Relaxed structures from a DFT study of C on Si's site next to Ti on Si's site in Si3N4 (P63/m)

They can include metastable forms, forms that only their symmetry keeps from distorting, and reference structures, such as a clean host or a free molecule. Many lattices were held, and may come from another functional. Learned potentials proposed many of the starting structures, and made any amorphous part.

A supercell with the defect (1 C, 48 N, 34 Si and 1 Ti atoms, charge +1, net moment 1 μB), relaxed in r2SCAN:
84
Lattice="3.8027 -6.5865 -5.8122 3.8027 6.5865 -5.8122 7.6055 0 5.8122" pbc="T T T"
N 9.748 -0.245 -9.579
N 6.213 -1.956 -9.435
N 6.579 2.186 -9.418
Si 9.982 -1.192 -8.06
Si 5.384 -1.506 -7.974
N 8.991 1.908 -7.984
Si 7.415 2.624 -7.964
N 10.022 -0.246 -6.605
Si 7.795 -2.685 -6.52
N 6.223 -1.965 -6.526
Si 5.177 1.163 -6.523
Si 9.842 1.475 -6.545
N 6.592 2.156 -6.524
Si 3.547 -3.854 -5.057
N 3.787 -2.153 -5.053
N 8.625 -2.197 -5.088
N 11.4 -2.199 -5.118
Si 5.39 -1.508 -5.07
Si 12.98 -1.51 -5.081
Si 10.021 -1.166 -5.118
N 5.194 0.213 -5.078
N 12.818 0.21 -5.075
N 8.993 1.857 -5.097
Si 7.436 2.605 -5.085
N 7.701 4.306 -5.092
N 5.161 -4.462 -5.029
N 4.814 4.625 -5.038
C 5.578 5.782 -4.985
N 10.016 -0.231 -3.651
N 3.811 2.247 -3.655
Si 5.994 -5.032 -3.643
N 7.598 -4.415 -3.633
N 10.397 -4.415 -3.631
Si 7.825 -2.686 -3.627
N 6.254 -1.944 -3.625
Si 5.163 1.162 -3.635
Si 12.787 1.157 -3.621
Si 9.829 1.488 -3.638
N 6.591 2.144 -3.637
N 11.408 2.19 -3.631
Si 3.991 3.949 -3.597
N 7.597 4.397 -2.304
Si 11.197 -3.924 -2.167
N 8.649 -2.204 -2.185
N 11.416 -2.209 -2.17
Si 5.444 -1.517 -2.164
Si 10.036 -1.164 -2.195
N 5.105 0.199 -2.17
N 12.801 0.215 -2.164
N 8.996 1.985 -2.191
Si 7.402 2.662 -2.203
N 4.801 4.387 -2.158
Si 9.2 5.078 -2.196
N 3.897 -2.267 -2.065
Ti 2.448 -1.054 -2.054
N 9.997 -0.186 -0.761
Si 8.991 -5.433 -0.718
N 7.611 -4.397 -0.724
N 10.393 -4.41 -0.708
Si 7.845 -2.684 -0.726
N 6.297 -1.92 -0.725
Si 5.175 1.159 -0.715
Si 9.822 1.542 -0.729
N 3.776 2.177 -0.71
N 6.581 2.177 -0.747
N 11.423 2.24 -0.674
Si 11.605 3.955 -0.72
N 10.02 4.637 -0.723
Si 2.162 1.59 -0.626
N 2.081 -0.165 -0.334
N 8.649 -2.185 0.727
Si 5.434 -1.506 0.722
Si 10.019 -1.117 0.704
N 5.212 0.211 0.727
N 8.979 2.013 0.716
Si 7.385 2.676 0.716
N 10.011 -0.13 2.103
Si 7.816 -2.685 2.165
N 6.258 -1.943 2.181
Si 5.194 1.152 2.179
Si 9.817 1.572 2.165
N 8.59 -2.194 3.636
N 5.197 0.209 3.632
N 8.987 1.93 3.667

A supercell with the defect (1 C, 48 N, 34 Si and 1 Ti atoms, charge +1, net moment 1 μB), relaxed in HSE06:
84
Lattice="3.8027 -6.5865 -5.8122 3.8027 6.5865 -5.8122 7.6055 0 5.8122" pbc="T T T"
N 9.744 -0.246 -9.585
N 6.212 -1.957 -9.437
N 6.579 2.187 -9.42
Si 9.981 -1.192 -8.063
Si 5.383 -1.508 -7.975
N 8.992 1.911 -7.986
Si 7.415 2.626 -7.967
N 10.021 -0.245 -6.607
Si 7.796 -2.688 -6.519
N 6.222 -1.968 -6.528
Si 5.177 1.163 -6.522
Si 9.844 1.476 -6.547
N 6.593 2.155 -6.525
Si 3.545 -3.852 -5.059
N 3.786 -2.151 -5.055
N 8.625 -2.196 -5.087
N 11.399 -2.198 -5.119
Si 5.39 -1.511 -5.071
Si 12.978 -1.511 -5.082
Si 10.02 -1.164 -5.119
N 5.196 0.212 -5.076
N 12.818 0.209 -5.075
N 8.997 1.857 -5.097
Si 7.438 2.598 -5.086
N 7.703 4.303 -5.093
N 5.158 -4.464 -5.03
N 4.811 4.634 -5.037
C 5.572 5.786 -4.987
N 10.015 -0.23 -3.652
N 3.812 2.248 -3.655
Si 5.993 -5.032 -3.644
N 7.598 -4.417 -3.633
N 10.397 -4.413 -3.632
Si 7.825 -2.688 -3.627
N 6.252 -1.95 -3.626
Si 5.163 1.161 -3.633
Si 12.787 1.156 -3.62
Si 9.83 1.49 -3.636
N 6.591 2.146 -3.638
N 11.409 2.19 -3.629
Si 3.991 3.951 -3.597
N 7.596 4.399 -2.309
Si 11.197 -3.921 -2.168
N 8.648 -2.202 -2.184
N 11.415 -2.207 -2.17
Si 5.442 -1.521 -2.165
Si 10.036 -1.162 -2.195
N 5.112 0.198 -2.168
N 12.802 0.215 -2.163
N 8.996 1.987 -2.19
Si 7.401 2.666 -2.204
N 4.8 4.387 -2.158
Si 9.198 5.076 -2.197
N 3.891 -2.264 -2.064
Ti 2.446 -1.063 -2.053
N 9.999 -0.183 -0.759
Si 8.991 -5.433 -0.718
N 7.613 -4.397 -0.724
N 10.392 -4.409 -0.71
Si 7.847 -2.685 -0.725
N 6.294 -1.927 -0.726
Si 5.177 1.158 -0.715
Si 9.823 1.545 -0.727
N 3.776 2.174 -0.709
N 6.581 2.18 -0.748
N 11.424 2.243 -0.67
Si 11.604 3.957 -0.718
N 10.018 4.636 -0.724
Si 2.16 1.59 -0.625
N 2.078 -0.168 -0.337
N 8.649 -2.183 0.729
Si 5.44 -1.507 0.721
Si 10.02 -1.114 0.706
N 5.218 0.21 0.728
N 8.979 2.012 0.718
Si 7.385 2.678 0.715
N 10.012 -0.133 2.113
Si 7.817 -2.686 2.167
N 6.257 -1.946 2.182
Si 5.196 1.152 2.179
Si 9.818 1.572 2.167
N 8.591 -2.192 3.638
N 5.2 0.209 3.633
N 8.987 1.934 3.667

A supercell with the defect (1 C, 48 N, 34 Si and 1 Ti atoms, charge +1, net moment 1 μB), relaxed in PBEsol:
84
Lattice="3.8027 -6.5865 -5.8122 3.8027 6.5865 -5.8122 7.6055 0 5.8122" pbc="T T T"
N 9.756 -0.239 -9.582
N 6.222 -1.97 -9.437
N 6.564 2.183 -9.418
Si 9.991 -1.175 -8.063
Si 5.393 -1.522 -7.975
N 8.98 1.913 -7.986
Si 7.398 2.622 -7.963
N 10.028 -0.231 -6.605
Si 7.812 -2.692 -6.52
N 6.233 -1.979 -6.527
Si 5.167 1.149 -6.522
Si 9.834 1.493 -6.543
N 6.574 2.157 -6.521
Si 3.529 -3.853 -5.057
N 8.64 -2.196 -5.087
N 11.401 -2.199 -5.126
Si 5.399 -1.527 -5.07
Si 12.989 -1.526 -5.084
Si 10.03 -1.151 -5.119
N 5.188 0.195 -5.078
N 12.813 0.196 -5.075
N 8.98 1.876 -5.096
Si 7.418 2.632 -5.084
N 7.666 4.33 -5.09
N 5.152 -4.452 -5.029
N 3.789 -2.154 -5.05
N 4.832 4.626 -5.037
C 5.605 5.777 -4.985
N 10.022 -0.215 -3.653
N 3.812 2.244 -3.657
Si 5.99 -5.026 -3.644
N 7.598 -4.417 -3.632
N 10.385 -4.416 -3.632
Si 7.84 -2.691 -3.626
N 6.264 -1.956 -3.623
Si 5.153 1.147 -3.635
Si 12.775 1.144 -3.621
Si 9.822 1.508 -3.638
N 6.574 2.142 -3.638
N 11.409 2.195 -3.628
Si 4.01 3.945 -3.601
N 7.598 4.398 -2.31
Si 11.182 -3.923 -2.167
N 8.662 -2.2 -2.184
N 11.417 -2.21 -2.17
Si 5.448 -1.533 -2.161
Si 10.046 -1.15 -2.196
N 5.092 0.183 -2.169
N 12.798 0.201 -2.164
N 8.987 1.999 -2.191
Si 7.385 2.663 -2.205
N 4.817 4.387 -2.158
Si 9.212 5.063 -2.197
N 3.889 -2.268 -2.062
Ti 2.465 -1.029 -2.049
N 10.006 -0.17 -0.762
Si 8.98 -5.445 -0.718
N 7.61 -4.394 -0.722
N 10.38 -4.414 -0.708
Si 7.859 -2.683 -0.723
N 6.301 -1.932 -0.72
Si 5.167 1.145 -0.715
Si 9.819 1.56 -0.729
N 3.776 2.173 -0.713
N 6.568 2.174 -0.749
N 11.425 2.243 -0.673
Si 11.632 3.957 -0.717
N 10.035 4.627 -0.725
Si 2.157 1.597 -0.626
N 2.086 -0.16 -0.334
N 8.667 -2.181 0.727
Si 5.416 -1.526 0.723
Si 10.031 -1.102 0.705
N 5.209 0.198 0.727
N 8.971 2.023 0.715
Si 7.369 2.677 0.714
N 10.018 -0.12 2.11
Si 7.836 -2.681 2.167
N 6.267 -1.953 2.178
Si 5.187 1.139 2.177
Si 9.811 1.587 2.166
N 8.617 -2.179 3.635
N 5.191 0.196 3.632
N 8.977 1.935 3.667

A supercell with the defect (1 C, 48 N, 34 Si and 1 Ti atoms, charge +1, net moment 1 μB), relaxed in RPBE:
84
Lattice="3.8027 -6.5865 -5.8122 3.8027 6.5865 -5.8122 7.6055 0 5.8122" pbc="T T T"
N 9.75 -0.236 -9.578
N 6.222 -1.966 -9.437
N 6.568 2.18 -9.418
Si 9.989 -1.177 -8.062
Si 5.393 -1.52 -7.975
N 8.98 1.908 -7.984
Si 7.402 2.619 -7.963
N 10.026 -0.234 -6.604
Si 7.81 -2.69 -6.52
N 6.234 -1.973 -6.527
Si 5.17 1.15 -6.523
Si 9.835 1.488 -6.542
N 6.577 2.154 -6.522
Si 3.531 -3.851 -5.056
N 8.638 -2.195 -5.087
N 11.401 -2.2 -5.124
Si 5.399 -1.524 -5.07
Si 12.988 -1.524 -5.084
Si 10.028 -1.153 -5.119
N 5.193 0.198 -5.078
N 12.818 0.197 -5.075
N 8.979 1.867 -5.096
Si 7.421 2.625 -5.086
N 7.671 4.327 -5.099
N 5.155 -4.443 -5.027
N 3.788 -2.15 -5.048
N 4.827 4.622 -5.038
C 5.589 5.785 -4.984
N 10.017 -0.219 -3.652
N 3.811 2.244 -3.657
Si 5.99 -5.024 -3.642
N 7.599 -4.417 -3.631
N 10.389 -4.421 -3.632
Si 7.84 -2.69 -3.626
N 6.268 -1.948 -3.623
Si 5.155 1.149 -3.636
Si 12.778 1.145 -3.621
Si 9.821 1.503 -3.638
N 6.578 2.14 -3.638
N 11.408 2.192 -3.629
Si 4.007 3.945 -3.6
N 7.598 4.398 -2.312
Si 11.185 -3.925 -2.167
N 8.661 -2.201 -2.184
N 11.417 -2.21 -2.169
Si 5.452 -1.53 -2.161
Si 10.044 -1.153 -2.196
N 5.093 0.185 -2.17
N 12.802 0.203 -2.165
N 8.986 1.995 -2.191
Si 7.387 2.663 -2.206
N 4.814 4.389 -2.158
Si 9.21 5.065 -2.198
N 3.897 -2.272 -2.06
Ti 2.464 -1.032 -2.049
N 9.998 -0.173 -0.763
Si 8.983 -5.444 -0.718
N 7.61 -4.395 -0.721
N 10.385 -4.418 -0.707
Si 7.859 -2.683 -0.724
N 6.308 -1.921 -0.721
Si 5.169 1.145 -0.715
Si 9.818 1.557 -0.73
N 3.776 2.174 -0.714
N 6.571 2.17 -0.749
N 11.424 2.24 -0.673
Si 11.626 3.955 -0.718
N 10.033 4.63 -0.725
Si 2.155 1.602 -0.625
N 2.071 -0.153 -0.335
N 8.664 -2.182 0.729
Si 5.422 -1.523 0.721
Si 10.027 -1.103 0.704
N 5.209 0.199 0.727
N 8.97 2.02 0.714
Si 7.371 2.676 0.714
N 10.009 -0.119 2.106
Si 7.832 -2.682 2.167
N 6.268 -1.948 2.178
Si 5.19 1.139 2.178
Si 9.81 1.586 2.165
N 8.611 -2.183 3.636
N 5.195 0.198 3.633
N 8.977 1.932 3.667
